Relaxed crystal structures

Tl2MgNiF6 (P4/mmm), relaxed in r2SCAN+U:
{"group": "P4/mmm", "cell": {"a": 5.774, "c": 4.087}, "sites": [["Tl", "2e", 0, 0.5, 0.5], ["Mg", "1a", 0, 0, 0], ["Ni", "1c", 0.5, 0.5, 0], ["F", "1b", 0, 0, 0.5], ["F", "1d", 0.5, 0.5, 0.5], ["F", "4j", 0.2489, 0.2489, 0]]}

TlNiF6 (P-1), relaxed in r2SCAN+U:
{"group": "P-1", "cell": {"a": 4.925, "b": 5.017, "c": 5.41, "alpha": 65.54, "beta": 63.79, "gamma": 62.55}, "sites": [["Tl", "1a", 0, 0, 0], ["Ni", "1h", 0.5, 0.5, 0.5], ["F", "2i", 0.1257, 0.4308, 0.7306], ["F", "2i", 0.2676, 0.8918, 0.2592], ["F", "2i", 0.4424, 0.7192, 0.7243]]}

Ni2F5 (P-1), relaxed in r2SCAN+U:
{"group": "P-1", "cell": {"a": 6.804, "b": 4.698, "c": 5.272, "alpha": 90.45, "beta": 102.18, "gamma": 67.05}, "sites": [["Ni", "2i", 0.2873, 0.1042, 0.2899], ["Ni", "2i", 0.2787, 0.6054, 0.7848], ["F", "2i", 0.0067, 0.0845, 0.2514], ["F", "2i", 0.2142, 0.3086, 0.974], ["F", "2i", 0.2024, 0.4635, 0.4447], ["F", "2i", 0.605, 0.1176, 0.3831], ["F", "2i", 0.596, 0.2723, 0.8648]]}

MgNiF5 (P-1), relaxed in r2SCAN+U:
{"group": "P-1", "cell": {"a": 6.747, "b": 4.752, "c": 5.369, "alpha": 90.89, "beta": 103.34, "gamma": 67.97}, "sites": [["Ni", "2i", 0.2855, 0.1116, 0.2844], ["Mg", "2i", 0.2789, 0.6099, 0.7834], ["F", "2i", 0.0154, 0.0838, 0.2535], ["F", "2i", 0.2197, 0.3059, 0.967], ["F", "2i", 0.2044, 0.4635, 0.4513], ["F", "2i", 0.5898, 0.1277, 0.3793], ["F", "2i", 0.5954, 0.2755, 0.8692]]}

Mg2NiF7 (P-1), relaxed in r2SCAN+U:
{"group": "P-1", "cell": {"a": 8.934, "b": 4.731, "c": 5.413, "alpha": 90.44, "beta": 89.06, "gamma": 73.86}, "sites": [["Ni", "2i", 0.2015, 0.1559, 0.1998], ["Mg", "2i", 0.1968, 0.653, 0.6973], ["Mg", "1f", 0.5, 0, 0.5], ["Mg", "1e", 0.5, 0.5, 0], ["F", "2i", 0.0109, 0.0834, 0.2484], ["F", "2i", 0.1531, 0.3463, 0.9059], ["F", "2i", 0.1446, 0.4925, 0.3921], ["F", "2i", 0.4166, 0.2129, 0.1943], ["F", "2i", 0.4191, 0.3713, 0.6952], ["F", "2i", 0.29, 0.9256, 0.4917], ["F", "2i", 0.2895, 0.794, 0.0019]]}

TlNiF4 (I41/a), relaxed in r2SCAN+U:
{"group": "I4_1/a", "origin": 2, "cell": {"a": 5.797, "c": 12.27}, "sites": [["Ni", "4a", 0, 0.25, 0.125], ["Tl", "4b", 0, 0.25, 0.625], ["F", "16f", 0.1432, 0.0367, 0.2063]]}

TlNiF6 (P-1), relaxed in PBE+U:
{"group": "P-1", "cell": {"a": 5.156, "b": 5.237, "c": 5.515, "alpha": 64.86, "beta": 63.28, "gamma": 62.56}, "sites": [["Tl", "1a", 0, 0, 0], ["Ni", "1h", 0.5, 0.5, 0.5], ["F", "2i", 0.1413, 0.415, 0.7305], ["F", "2i", 0.2608, 0.8822, 0.2552], ["F", "2i", 0.4259, 0.7213, 0.7241]]}
